Relaxed surfaces of Li9Mn7O16 (P-1)

Miller indices refer to the conventional cell with roughly a = 5.4 Å, b = 6.5 Å, c = 8.7 Å, alpha = 97.3°, beta = 93.7°, gamma = 95.0°. A slab's termination, or an adsorbate's site, needn't be the most stable one. Unless it was free, the lattice is the bulk crystal's, which may come from another functional.

A (211) slab (36 Li, 28 Mn and 64 O atoms, net moment 16 μB), relaxed in r2SCAN+U with the first 64 atoms held:
128
Lattice="11.2524 0 0 -2.7916 11.4162 0 0 0 21.5009" pbc="T T F"
O 1.473 4.442 8.11
O 9.789 4.419 8.107
O 1.402 1.381 8.341
O 4.237 1.39 8.349
O 7.027 1.367 8.328
Li 5.655 2.914 8.291
Li 8.426 2.928 8.254
O 4.234 7.12 8.339
Mn -0.016 0.081 8.4
Mn 2.813 0.077 8.379
Mn 5.632 0.078 8.386
Mn 8.423 0.081 8.394
O 9.817 1.394 8.354
Li 2.807 2.963 8.379
Li 0.01 3.067 8.371
O 4.232 4.482 8.425
O 7.038 4.454 8.445
Li 0.01 5.788 8.39
Mn 2.792 5.802 8.383
Mn 5.634 5.788 8.39
Mn 8.484 5.773 8.396
O 7.039 7.094 8.352
Li 0.007 8.507 8.403
Li 8.458 8.611 8.407
O -1.397 10.194 8.439
O 1.445 10.182 8.426
O 7.025 10.183 8.43
Li 2.837 8.65 8.527
Li 5.616 8.661 8.487
O 4.237 10.207 8.451
O -1.457 7.134 8.668
O 1.481 7.156 8.673
O 5.56 0.157 10.325
O 8.497 0.18 10.329
O 0.007 8.522 10.546
Li -1.365 10.069 10.509
Li 1.406 10.083 10.472
O 0.004 0.221 10.643
Mn 1.405 1.527 10.608
Mn 4.256 1.512 10.614
Li 7.034 1.527 10.608
Mn 9.816 1.541 10.602
O 2.811 2.833 10.57
O 0.005 2.858 10.558
Li 7.031 4.246 10.621
Li 4.229 4.35 10.625
O 2.796 5.921 10.648
O 8.469 5.921 10.644
Mn -1.388 7.233 10.604
Mn 1.403 7.236 10.612
Mn 4.216 7.236 10.618
Mn 7.045 7.232 10.598
O 2.797 8.549 10.573
O 5.634 8.536 10.559
O 8.469 8.545 10.568
Li 7.039 10.118 10.597
Li 4.243 10.222 10.589
O 2.81 0.192 10.663
Li 1.387 4.4 10.705
Li 9.86 4.388 10.745
O 0.008 5.946 10.67
O 5.627 5.933 10.658
O 5.567 2.873 10.887
O 8.504 2.894 10.891
O 5.629 3.04 6.137
O 2.764 3.067 6.135
O 8.503 3.072 6.131
Mn 4.223 4.324 6.114
Mn 7.037 4.317 6.11
O 0.004 5.594 6.111
O 2.757 5.598 6.085
O 5.643 5.599 6.092
O 8.5 5.614 6.089
Li -1.394 7.295 6.122
Li 1.423 7.307 6.118
O 0.014 11.339 6.144
O 8.464 11.353 6.144
Li 1.416 1.43 6.217
O 0 3.087 6.205
Li 7.005 7.333 6.243
O -0.012 8.708 6.202
O 2.722 8.681 6.225
O 5.73 8.722 6.214
O 8.474 8.733 6.181
Mn -1.394 10.024 6.152
Mn 1.465 9.983 6.224
Mn 7.006 10.007 6.211
Li 7.007 1.329 6.286
Li 4.212 1.443 6.267
Li 9.855 1.451 6.28
Mn 1.41 4.339 6.303
Mn 9.858 4.342 6.296
Li 4.246 7.543 6.252
Li 4.231 9.965 6.375
O 8.497 0.016 6.494
O 2.765 11.41 6.485
O -1.459 7.298 12.504
O 1.481 7.32 12.512
Li 0.022 8.764 12.625
Mn 5.626 2.974 12.696
Mn 8.43 2.973 12.701
Li 2.821 5.868 12.731
Li 8.432 5.867 12.721
Li 0.031 5.986 12.71
Li 0.006 11.184 12.743
O 7.035 4.227 12.793
Li 5.623 5.883 12.781
Mn 2.789 8.747 12.775
Mn 8.5 8.724 12.786
O -1.479 10.009 12.78
O 1.528 10.047 12.781
O 4.261 10.019 12.808
O 7.027 10.002 12.81
Li -2.758 11.396 12.76
Li 5.613 0.006 12.896
Li 8.437 0.019 12.876
O 1.39 1.716 12.907
O 4.281 1.714 12.916
O 7.034 1.72 12.887
O 9.79 1.704 12.911
Mn -0.003 3.002 12.898
Mn 2.81 2.985 12.874
O 4.27 4.244 12.859
O 9.784 4.245 12.866
O 1.406 4.274 12.859
O 4.234 7.389 12.851
O 7.036 7.378 12.857
Mn 5.64 8.707 12.851

A (211) slab with OH added as an adsorbate (1 H, 36 Li, 28 Mn and 65 O atoms, net moment 15 μB), relaxed in r2SCAN+U with the first 32 atoms held:
130
Lattice="11.2524 0 0 -2.7916 11.4162 0 0 0 21.5009" pbc="T T F"
O 5.629 3.04 6.137
O 2.764 3.067 6.135
O 8.503 3.072 6.131
Mn 4.223 4.324 6.114
Mn 7.037 4.317 6.11
O 0.004 5.594 6.111
O 2.757 5.598 6.085
O 5.643 5.599 6.092
O 8.5 5.614 6.089
Li -1.394 7.295 6.122
Li 1.423 7.307 6.118
O 0.014 11.339 6.144
O 8.464 11.353 6.144
Li 1.416 1.43 6.217
O 0 3.087 6.205
Li 7.005 7.333 6.243
O -0.012 8.708 6.202
O 2.722 8.681 6.225
O 5.73 8.722 6.214
O 8.474 8.733 6.181
Mn -1.394 10.024 6.152
Mn 1.465 9.983 6.224
Mn 7.006 10.007 6.211
Li 7.007 1.329 6.286
Li 4.212 1.443 6.267
Li 9.855 1.451 6.28
Mn 1.41 4.339 6.303
Mn 9.858 4.342 6.296
Li 4.246 7.543 6.252
Li 4.231 9.965 6.375
O 8.497 0.016 6.494
O 2.765 11.41 6.485
O 1.464 4.402 8.12
O 9.803 4.387 8.118
Li 5.641 2.909 8.203
Li 8.395 2.891 8.213
O 7.026 1.392 8.345
Li 0.016 2.942 8.273
Mn 5.635 5.768 8.336
O 4.246 7.083 8.323
O 7.045 7.063 8.336
Li 2.799 8.63 8.341
Li 5.639 8.648 8.299
Mn -0.003 0.088 8.386
Mn 2.796 0.078 8.38
Mn 5.616 0.083 8.392
Mn 8.434 0.092 8.395
O 1.393 1.414 8.361
O 4.221 1.416 8.353
O 9.835 1.431 8.373
Li 2.83 2.922 8.367
O 7.048 4.434 8.379
O 4.225 4.457 8.359
Li 0.014 5.821 8.443
Mn 2.817 5.8 8.367
Mn 8.467 5.781 8.381
Li -0.001 8.54 8.408
Li 8.48 8.629 8.413
O -1.397 10.195 8.423
O 1.429 10.208 8.45
O 4.24 10.244 8.486
O 7.037 10.208 8.455
O -1.469 7.11 8.618
O 1.488 7.113 8.627
O 5.552 0.192 10.337
O 8.51 0.195 10.354
Li 7.026 1.488 10.501
O 0.009 8.476 10.485
O 2.817 8.512 10.517
O 8.458 8.513 10.526
O -0.004 0.246 10.65
Mn 4.224 1.503 10.605
Mn 9.834 1.522 10.627
O 2.809 2.846 10.634
Li 4.188 4.386 10.604
Li 7.023 4.353 10.551
O 0.011 5.911 10.624
O 2.812 5.885 10.615
O 5.628 5.902 10.633
O 8.46 5.886 10.612
Mn -1.396 7.214 10.582
Mn 1.418 7.219 10.577
Mn 4.232 7.228 10.606
Mn 7.035 7.219 10.618
O 5.641 8.529 10.565
Li 7.02 10.083 10.578
Li 4.245 10.173 10.563
O 2.794 0.227 10.656
Mn 1.401 1.538 10.7
Li -1.376 10.071 10.703
Li 1.441 10.087 10.655
O 0.001 2.87 10.844
O 5.56 2.909 10.816
O 8.489 2.921 10.803
Li 1.395 4.4 10.811
Li 9.908 4.429 10.802
O -1.459 7.286 12.478
O 1.489 7.309 12.478
Mn 5.632 2.983 12.625
Mn 8.421 2.974 12.618
Li 0.026 8.728 12.611
O 7.033 4.235 12.743
Li 8.436 5.833 12.72
Li 0.037 5.95 12.711
Li 2.838 5.854 12.727
Mn 2.798 8.729 12.75
O -1.476 10 12.736
O 1.531 10.037 12.705
Li 5.63 0.024 12.838
Li 8.421 0.032 12.816
O 7.025 1.721 12.809
O 9.771 1.694 12.836
O 9.79 4.237 12.791
O 1.397 4.263 12.804
O 4.267 4.252 12.845
Li 5.623 5.846 12.781
O 4.234 7.379 12.843
Mn 5.641 8.696 12.848
Mn 8.496 8.704 12.774
O 4.259 10.003 12.784
O 7.033 9.984 12.802
Li 0.019 11.19 12.779
Li 8.463 11.389 12.773
O 1.382 1.712 12.94
O 4.285 1.717 12.889
Mn 2.818 2.991 12.88
O 7.04 7.365 12.853
Mn -0.014 3.001 12.977
O -0.085 3.067 14.786
H 0.46 2.342 15.113

A (211) slab with O added as an adsorbate (36 Li, 28 Mn and 65 O atoms, net moment 16 μB), relaxed in r2SCAN+U with the first 32 atoms held:
129
Lattice="11.2524 0 0 -2.7916 11.4162 0 0 0 21.5009" pbc="T T F"
O 5.629 3.04 6.137
O 2.764 3.067 6.135
O 8.503 3.072 6.131
Mn 4.223 4.324 6.114
Mn 7.037 4.317 6.11
O 0.004 5.594 6.111
O 2.757 5.598 6.085
O 5.643 5.599 6.092
O 8.5 5.614 6.089
Li -1.394 7.295 6.122
Li 1.423 7.307 6.118
O 0.014 11.339 6.144
O 8.464 11.353 6.144
Li 1.416 1.43 6.217
O 0 3.087 6.205
Li 7.005 7.333 6.243
O -0.012 8.708 6.202
O 2.722 8.681 6.225
O 5.73 8.722 6.214
O 8.474 8.733 6.181
Mn -1.394 10.024 6.152
Mn 1.465 9.983 6.224
Mn 7.006 10.007 6.211
Li 7.007 1.329 6.286
Li 4.212 1.443 6.267
Li 9.855 1.451 6.28
Mn 1.41 4.339 6.303
Mn 9.858 4.342 6.296
Li 4.246 7.543 6.252
Li 4.231 9.965 6.375
O 8.497 0.016 6.494
O 2.765 11.41 6.485
O 1.469 4.407 8.119
O 9.8 4.393 8.116
Li 5.633 2.915 8.19
Li 8.406 2.899 8.201
O 7.026 1.401 8.34
Li 2.827 2.918 8.342
Mn 5.635 5.769 8.337
O 4.243 7.085 8.324
O 7.044 7.066 8.336
Li 2.798 8.632 8.345
Li 5.638 8.65 8.301
Mn -0.002 0.091 8.381
Mn 2.799 0.077 8.381
Mn 5.615 0.085 8.392
Mn 8.436 0.091 8.394
O 1.403 1.408 8.353
O 4.222 1.418 8.356
O 9.829 1.423 8.359
Li 0.018 2.97 8.381
O 7.046 4.435 8.375
O 4.224 4.457 8.362
Li 0.013 5.819 8.442
Mn 2.816 5.802 8.365
Mn 8.466 5.783 8.38
Li -0.004 8.539 8.41
Li 8.482 8.63 8.414
O -1.397 10.196 8.424
O 1.433 10.209 8.456
O 4.237 10.246 8.489
O 7.035 10.21 8.459
O -1.467 7.112 8.62
O 1.486 7.113 8.633
O 5.562 0.208 10.341
Li 7.039 1.532 10.343
O 8.502 0.213 10.359
O 0.01 8.476 10.488
O 2.811 8.514 10.522
O 8.456 8.516 10.525
O -0.002 0.252 10.65
Mn 4.223 1.51 10.625
Mn 9.839 1.546 10.603
O 0.005 2.884 10.635
Li 7.035 4.344 10.585
Li 4.186 4.378 10.572
O 0.008 5.909 10.638
O 2.808 5.882 10.623
O 5.619 5.911 10.624
O 8.462 5.894 10.609
Mn -1.398 7.216 10.583
Mn 1.416 7.217 10.581
Mn 4.227 7.232 10.601
Mn 7.032 7.223 10.611
O 5.638 8.535 10.568
Li 7.023 10.096 10.572
Li 4.248 10.198 10.577
O 2.796 0.233 10.666
Mn 1.399 1.549 10.671
O 2.81 2.857 10.664
Li -1.383 10.081 10.703
Li 1.435 10.092 10.656
O 8.52 2.931 10.831
Li 1.391 4.394 10.812
Li 9.889 4.415 10.795
O 5.546 2.9 10.85
O -1.463 7.286 12.482
O 1.487 7.306 12.484
O 7.015 4.272 12.61
Li 0.02 8.731 12.607
Mn 5.607 3.023 12.678
Mn 8.413 3 12.691
Li 8.419 5.84 12.702
Li 2.832 5.856 12.735
Li 0.038 5.976 12.708
Mn 2.794 8.725 12.749
O -1.478 9.994 12.736
O 1.515 10.026 12.714
O 7.008 1.637 12.825
Li 5.634 5.855 12.761
O 4.23 7.382 12.845
Mn 5.636 8.696 12.847
Mn 8.494 8.702 12.773
O 4.253 10.01 12.791
O 7.037 9.981 12.808
Li -0.005 11.198 12.779
Li -2.764 11.399 12.772
Li 5.718 11.395 12.825
O 4.29 1.726 12.933
O 9.777 1.705 12.888
Mn -0.026 2.992 12.936
Mn 2.806 2.982 12.919
O 9.761 4.247 12.904
O 1.395 4.271 12.907
O 4.27 4.26 12.904
O 7.035 7.368 12.854
Li 2.777 11.393 12.895
O 1.385 1.707 12.959
O 7.201 2.209 14.138

A (211) slab with O added as an adsorbate (36 Li, 28 Mn and 65 O atoms, net moment 14 μB), relaxed in r2SCAN+U with the first 32 atoms held:
129
Lattice="11.2524 0 0 -2.7916 11.4162 0 0 0 21.5009" pbc="T T F"
O 5.629 3.04 6.137
O 2.764 3.067 6.135
O 8.503 3.072 6.131
Mn 4.223 4.324 6.114
Mn 7.037 4.317 6.11
O 0.004 5.594 6.111
O 2.757 5.598 6.085
O 5.643 5.599 6.092
O 8.5 5.614 6.089
Li -1.394 7.295 6.122
Li 1.423 7.307 6.118
O 0.014 11.339 6.144
O 8.464 11.353 6.144
Li 1.416 1.43 6.217
O 0 3.087 6.205
Li 7.005 7.333 6.243
O -0.012 8.708 6.202
O 2.722 8.681 6.225
O 5.73 8.722 6.214
O 8.474 8.733 6.181
Mn -1.394 10.024 6.152
Mn 1.465 9.983 6.224
Mn 7.006 10.007 6.211
Li 7.007 1.329 6.286
Li 4.212 1.443 6.267
Li 9.855 1.451 6.28
Mn 1.41 4.339 6.303
Mn 9.858 4.342 6.296
Li 4.246 7.543 6.252
Li 4.231 9.965 6.375
O 8.497 0.016 6.494
O 2.765 11.41 6.485
O 1.468 4.408 8.118
O 9.798 4.393 8.116
Li 5.648 2.917 8.213
Li 8.392 2.897 8.219
O 4.217 1.405 8.344
O 7.026 1.388 8.341
Mn 5.636 5.773 8.334
O 4.247 7.089 8.316
O 7.045 7.067 8.333
Li 2.805 8.625 8.341
Li 5.639 8.642 8.305
Mn -0.016 0.077 8.395
Mn 2.813 0.061 8.401
Mn 5.622 0.08 8.388
Mn 8.431 0.087 8.392
O 9.834 1.411 8.352
Li -0.004 3.002 8.419
Li 2.853 2.954 8.401
O 7.047 4.437 8.375
O 4.226 4.462 8.357
Li 0.013 5.83 8.437
Mn 2.817 5.808 8.361
Mn 8.466 5.785 8.379
Li 0 8.525 8.403
Li 8.475 8.621 8.416
O -1.398 10.201 8.416
O 1.433 10.198 8.445
O 7.036 10.199 8.45
O 4.237 10.239 8.484
O 1.398 1.421 8.58
O -1.47 7.115 8.612
O 1.487 7.118 8.618
O 5.547 0.19 10.332
O 8.516 0.194 10.347
Li 7.03 1.487 10.516
O 2.797 2.839 10.549
O 0.009 8.482 10.479
O 2.816 8.516 10.509
O 8.457 8.519 10.521
O 0.021 0.268 10.629
O 2.773 0.25 10.628
Mn 4.227 1.508 10.592
Mn 9.836 1.537 10.594
Mn 1.394 1.56 10.622
O 0.016 2.861 10.552
Li 4.204 4.409 10.596
Li 7.028 4.36 10.551
O 0.009 5.917 10.613
O 2.813 5.891 10.602
O 5.628 5.906 10.628
O 8.462 5.89 10.611
Mn -1.396 7.219 10.582
Mn 1.418 7.223 10.574
Mn 4.231 7.232 10.607
Mn 7.036 7.222 10.622
O 5.641 8.531 10.558
Li 7.003 10.073 10.602
Li 4.251 10.174 10.57
Li -1.384 10.067 10.719
Li 1.459 10.071 10.659
O 5.554 2.914 10.785
O 8.499 2.938 10.768
Li 1.375 4.407 10.777
Li 9.917 4.431 10.79
O 1.419 1.653 12.514
O -1.458 7.288 12.474
O 1.488 7.313 12.468
Mn 5.635 2.985 12.604
Mn 8.433 2.965 12.591
Li 0.025 8.731 12.614
O 7.031 4.234 12.727
O 1.413 4.265 12.739
Li 2.816 5.836 12.724
Li 8.442 5.824 12.726
Li 0.047 5.922 12.707
Mn 2.796 8.733 12.745
O -1.479 10.004 12.727
O 1.529 10.045 12.684
Li 0.009 0.005 12.805
Li 5.63 0.03 12.829
Li 8.435 0.044 12.82
O 4.276 1.719 12.843
O 7.02 1.718 12.765
O 9.758 1.68 12.774
Mn 2.815 2.998 12.828
O 9.806 4.22 12.803
O 4.257 4.251 12.822
Li 5.624 5.847 12.787
O 4.232 7.385 12.837
O 7.038 7.369 12.848
Mn 5.639 8.701 12.848
Mn 8.496 8.709 12.773
O 4.257 10.007 12.777
O 7.033 9.986 12.785
Li 0.007 11.212 12.757
Mn -0.006 2.991 13.021
O 0.242 2.737 14.626

A (211) slab with O added as an adsorbate (36 Li, 28 Mn and 65 O atoms, net moment 14 μB), relaxed in r2SCAN+U with the first 32 atoms held:
129
Lattice="11.2524 0 0 -2.7916 11.4162 0 0 0 21.5009" pbc="T T F"
O 5.629 3.04 6.137
O 2.764 3.067 6.135
O 8.503 3.072 6.131
Mn 4.223 4.324 6.114
Mn 7.037 4.317 6.11
O 0.004 5.594 6.111
O 2.757 5.598 6.085
O 5.643 5.599 6.092
O 8.5 5.614 6.089
Li -1.394 7.295 6.122
Li 1.423 7.307 6.118
O 0.014 11.339 6.144
O 8.464 11.353 6.144
Li 1.416 1.43 6.217
O 0 3.087 6.205
Li 7.005 7.333 6.243
O -0.012 8.708 6.202
O 2.722 8.681 6.225
O 5.73 8.722 6.214
O 8.474 8.733 6.181
Mn -1.394 10.024 6.152
Mn 1.465 9.983 6.224
Mn 7.006 10.007 6.211
Li 7.007 1.329 6.286
Li 4.212 1.443 6.267
Li 9.855 1.451 6.28
Mn 1.41 4.339 6.303
Mn 9.858 4.342 6.296
Li 4.246 7.543 6.252
Li 4.231 9.965 6.375
O 8.497 0.016 6.494
O 2.765 11.41 6.485
O 1.466 4.404 8.121
O 9.801 4.388 8.118
Li 5.64 2.91 8.202
Li 8.396 2.891 8.206
O 7.027 1.393 8.345
Li 0.015 2.951 8.309
Mn 5.636 5.769 8.335
O 4.246 7.084 8.323
O 7.046 7.064 8.337
Li 2.799 8.631 8.342
Li 5.641 8.649 8.301
Mn -0.004 0.089 8.385
Mn 2.797 0.078 8.382
Mn 5.617 0.083 8.391
Mn 8.434 0.092 8.396
O 1.393 1.414 8.377
O 4.221 1.417 8.352
O 9.834 1.429 8.369
Li 2.829 2.924 8.37
O 7.048 4.434 8.379
O 4.225 4.458 8.359
Li 0.015 5.82 8.443
Mn 2.817 5.802 8.365
Mn 8.467 5.781 8.381
Li -0.002 8.541 8.407
Li 8.48 8.631 8.415
O -1.397 10.197 8.422
O 1.43 10.208 8.451
O 4.24 10.244 8.487
O 7.037 10.209 8.455
O -1.469 7.11 8.618
O 1.488 7.114 8.626
O 5.552 0.195 10.338
O 8.512 0.199 10.357
Li 7.027 1.49 10.499
Li 7.026 4.355 10.549
O 0.009 8.476 10.484
O 2.818 8.514 10.514
O 8.458 8.513 10.525
O 0 0.248 10.644
Mn 4.223 1.507 10.602
Mn 9.84 1.527 10.619
O 2.809 2.85 10.626
Li 4.187 4.39 10.599
O 0.012 5.912 10.624
O 2.813 5.887 10.615
O 5.629 5.903 10.634
O 8.462 5.885 10.616
Mn -1.395 7.215 10.582
Mn 1.42 7.221 10.576
Mn 4.233 7.229 10.604
Mn 7.036 7.22 10.616
O 5.643 8.53 10.563
Li 7.024 10.087 10.583
Li 4.249 10.172 10.561
O 2.795 0.231 10.652
Mn 1.399 1.543 10.693
Li -1.378 10.076 10.706
Li 1.44 10.091 10.654
O -0.003 2.872 10.786
O 5.56 2.915 10.816
O 8.492 2.928 10.804
Li 1.385 4.396 10.805
Li 9.918 4.425 10.795
O -1.458 7.285 12.479
O 1.492 7.31 12.476
Mn 5.63 2.987 12.623
Mn 8.417 2.968 12.617
Li 0.028 8.728 12.608
O 7.036 4.236 12.75
Li 8.424 5.846 12.719
Li 2.845 5.861 12.728
Li 0.044 5.962 12.694
Mn 2.799 8.733 12.747
O -1.473 9.998 12.733
O 1.532 10.04 12.701
Li 5.631 0.024 12.824
Li 8.425 0.031 12.803
O 7.025 1.723 12.802
O 9.765 1.698 12.84
O 9.805 4.23 12.815
O 1.393 4.267 12.811
O 4.265 4.255 12.846
Li 5.624 5.853 12.782
O 4.235 7.383 12.843
Mn 5.642 8.7 12.846
Mn 8.498 8.707 12.773
O 4.259 10.007 12.777
O 7.036 9.986 12.798
Li 0.018 11.193 12.783
Li -2.779 11.396 12.797
O 1.391 1.7 12.859
O 4.286 1.723 12.885
Mn 2.818 2.994 12.875
O 7.041 7.368 12.853
Mn -0.015 3.009 13.021
O 0.081 2.92 14.718

A (211) slab with O added as an adsorbate (36 Li, 28 Mn and 65 O atoms, net moment 14 μB), relaxed in r2SCAN+U with the first 32 atoms held:
129
Lattice="11.2524 0 0 -2.7916 11.4162 0 0 0 21.5009" pbc="T T F"
O 5.629 3.04 6.137
O 2.764 3.067 6.135
O 8.503 3.072 6.131
Mn 4.223 4.324 6.114
Mn 7.037 4.317 6.11
O 0.004 5.594 6.111
O 2.757 5.598 6.085
O 5.643 5.599 6.092
O 8.5 5.614 6.089
Li -1.394 7.295 6.122
Li 1.423 7.307 6.118
O 0.014 11.339 6.144
O 8.464 11.353 6.144
Li 1.416 1.43 6.217
O 0 3.087 6.205
Li 7.005 7.333 6.243
O -0.012 8.708 6.202
O 2.722 8.681 6.225
O 5.73 8.722 6.214
O 8.474 8.733 6.181
Mn -1.394 10.024 6.152
Mn 1.465 9.983 6.224
Mn 7.006 10.007 6.211
Li 7.007 1.329 6.286
Li 4.212 1.443 6.267
Li 9.855 1.451 6.28
Mn 1.41 4.339 6.303
Mn 9.858 4.342 6.296
Li 4.246 7.543 6.252
Li 4.231 9.965 6.375
O 8.497 0.016 6.494
O 2.765 11.41 6.485
O 1.465 4.408 8.116
O 9.8 4.39 8.116
Li 8.396 2.899 8.22
O 7.035 1.365 8.338
O 9.835 1.401 8.336
O 4.217 4.483 8.328
Mn 5.638 5.782 8.318
O 4.251 7.099 8.305
O 7.049 7.074 8.323
Li 2.805 8.614 8.342
Li 5.651 8.627 8.301
Mn 2.8 0.029 8.42
Mn 5.645 0.061 8.404
Mn 8.441 0.082 8.39
Mn 11.233 0.064 8.38
Li -0.005 3.002 8.402
Li 2.844 2.979 8.39
Li 5.68 2.966 8.445
O 7.058 4.452 8.363
Li 0.013 5.826 8.43
Mn 2.818 5.817 8.351
Mn 8.47 5.787 8.375
Li -0.002 8.503 8.396
Li 8.473 8.609 8.411
O -1.402 10.178 8.405
O 1.439 10.193 8.447
O 7.039 10.188 8.442
O 1.403 1.396 8.535
O 4.22 1.403 8.527
O 4.234 10.23 8.485
O -1.465 7.114 8.603
O 1.485 7.121 8.607
O 8.525 0.185 10.334
O 5.546 0.186 10.357
Mn 4.268 1.544 10.513
Li 7.034 1.51 10.507
O 2.808 2.825 10.474
O 0.034 2.85 10.502
O 5.53 2.872 10.471
Li 7.018 4.333 10.532
O 0.013 8.478 10.472
O 2.822 8.506 10.498
O 5.646 8.522 10.547
O 8.462 8.512 10.514
O 0.034 0.255 10.6
O 2.799 0.259 10.588
Mn 1.405 1.546 10.582
Mn 9.85 1.529 10.58
Li 4.244 4.386 10.554
O 0.012 5.911 10.6
O 2.816 5.883 10.583
O 5.634 5.897 10.619
O 8.469 5.886 10.601
Mn -1.392 7.213 10.576
Mn 1.423 7.216 10.566
Mn 4.236 7.219 10.603
Mn 7.042 7.212 10.618
Li 1.448 10.046 10.648
Li 4.303 10.131 10.574
Li 7.019 10.068 10.606
O 8.524 2.935 10.744
Li 1.357 4.418 10.74
Li -1.394 10.044 10.712
Li 9.92 4.425 10.772
O 4.266 1.638 12.444
O 1.429 1.639 12.464
O -1.452 7.281 12.466
O 1.495 7.296 12.459
Li 5.662 0 12.623
Mn 5.673 2.972 12.649
Mn 8.448 2.954 12.569
Li 0.032 8.723 12.611
O 7.079 1.684 12.717
Mn 2.816 2.99 12.713
O 1.427 4.249 12.704
O 7.08 4.236 12.716
Li 2.828 5.801 12.717
Li 8.442 5.803 12.725
Li 0.046 5.907 12.69
Mn 2.802 8.718 12.734
O -1.471 10.002 12.706
O 1.535 10.025 12.657
O 4.264 9.993 12.734
Li 0.023 11.212 12.677
Li 0.019 0.009 12.805
Li 8.433 0.062 12.816
O 9.79 1.671 12.758
O 4.233 4.227 12.798
O 9.838 4.213 12.791
Li 5.626 5.822 12.773
O 4.242 7.375 12.828
O 7.048 7.367 12.845
Mn 5.648 8.693 12.837
Mn 8.504 8.704 12.765
O 7.042 9.982 12.772
Mn -0.001 2.981 13.011
O 0.287 2.698 14.605

A (211) slab with O added as an adsorbate (36 Li, 28 Mn and 65 O atoms, net moment 14 μB), relaxed in r2SCAN+U with the first 32 atoms held:
129
Lattice="11.2524 0 0 -2.7916 11.4162 0 0 0 21.5009" pbc="T T F"
O 5.629 3.04 6.137
O 2.764 3.067 6.135
O 8.503 3.072 6.131
Mn 4.223 4.324 6.114
Mn 7.037 4.317 6.11
O 0.004 5.594 6.111
O 2.757 5.598 6.085
O 5.643 5.599 6.092
O 8.5 5.614 6.089
Li -1.394 7.295 6.122
Li 1.423 7.307 6.118
O 0.014 11.339 6.144
O 8.464 11.353 6.144
Li 1.416 1.43 6.217
O 0 3.087 6.205
Li 7.005 7.333 6.243
O -0.012 8.708 6.202
O 2.722 8.681 6.225
O 5.73 8.722 6.214
O 8.474 8.733 6.181
Mn -1.394 10.024 6.152
Mn 1.465 9.983 6.224
Mn 7.006 10.007 6.211
Li 7.007 1.329 6.286
Li 4.212 1.443 6.267
Li 9.855 1.451 6.28
Mn 1.41 4.339 6.303
Mn 9.858 4.342 6.296
Li 4.246 7.543 6.252
Li 4.231 9.965 6.375
O 8.497 0.016 6.494
O 2.765 11.41 6.485
O 1.467 4.404 8.118
O 9.803 4.406 8.111
Li 5.652 2.92 8.204
O 4.218 1.398 8.335
O 7.02 1.368 8.334
Mn 5.63 5.777 8.33
O 4.239 7.09 8.31
O 7.04 7.074 8.322
Li 2.795 8.61 8.335
Li 5.64 8.629 8.307
Mn 2.818 0.049 8.388
Mn -0.003 0.05 8.413
Mn 5.616 0.077 8.385
Mn 8.413 0.072 8.401
Li 8.377 2.949 8.441
Li 0.005 3.027 8.412
Li 2.859 2.955 8.39
O 4.222 4.461 8.352
O 7.033 4.451 8.361
Li 0.006 5.83 8.428
Mn 2.814 5.806 8.358
Mn 8.461 5.79 8.366
Li -0.005 8.516 8.398
Li 8.468 8.606 8.411
O -1.394 10.183 8.407
O 1.432 10.188 8.44
O 7.032 10.196 8.449
O 9.838 1.41 8.508
O 4.242 10.233 8.482
O 1.399 1.402 8.554
O -1.475 7.117 8.601
O 1.482 7.114 8.61
O 5.545 0.183 10.321
O 8.518 0.193 10.365
Li 7.037 1.52 10.501
Mn 9.794 1.567 10.518
O 0.01 2.843 10.506
O 2.787 2.829 10.523
O 8.537 2.898 10.458
Li 7.059 4.323 10.524
O 0.001 8.477 10.471
O 2.808 8.51 10.502
O 5.63 8.525 10.546
O 8.449 8.514 10.508
O 2.768 0.235 10.603
O -0.001 0.275 10.592
Mn 1.395 1.543 10.591
Mn 4.226 1.499 10.581
Li 4.207 4.409 10.591
O 0.001 5.912 10.597
O 2.801 5.882 10.597
O 5.618 5.902 10.62
O 8.449 5.889 10.596
Mn -1.405 7.213 10.572
Mn 1.406 7.215 10.568
Mn 4.222 7.224 10.605
Mn 7.026 7.215 10.615
Li 4.206 10.137 10.57
Li 7.015 10.06 10.604
Li 9.858 4.395 10.734
Li -1.381 10.048 10.718
Li 1.445 10.061 10.656
O 5.544 2.91 10.769
Li 1.37 4.417 10.756
O 9.769 1.613 12.405
O 1.422 1.636 12.471
O -1.47 7.286 12.461
O 1.475 7.299 12.461
Li 8.403 0.022 12.629
Mn 5.63 2.974 12.586
Li 0.013 8.719 12.614
O 6.977 1.693 12.745
Mn 8.406 2.966 12.679
O 1.391 4.231 12.75
O 6.991 4.24 12.729
O 9.827 4.234 12.728
Li 2.814 5.831 12.721
Li 8.445 5.805 12.7
Li -0.009 5.881 12.686
Mn 2.782 8.723 12.734
O -1.493 10.003 12.711
O 1.517 10.036 12.678
O 4.243 9.995 12.737
Li -0.003 11.205 12.741
Li 5.629 0.032 12.834
Li 11.241 0.018 12.782
O 4.259 1.703 12.815
Mn 2.814 2.976 12.791
O 4.233 4.238 12.801
Li 5.63 5.827 12.783
O 4.221 7.376 12.831
O 7.029 7.366 12.839
Mn 5.628 8.693 12.837
Mn 8.484 8.705 12.76
O 7.02 9.98 12.753
Mn -0.024 2.983 12.906
O -0.044 2.553 14.495
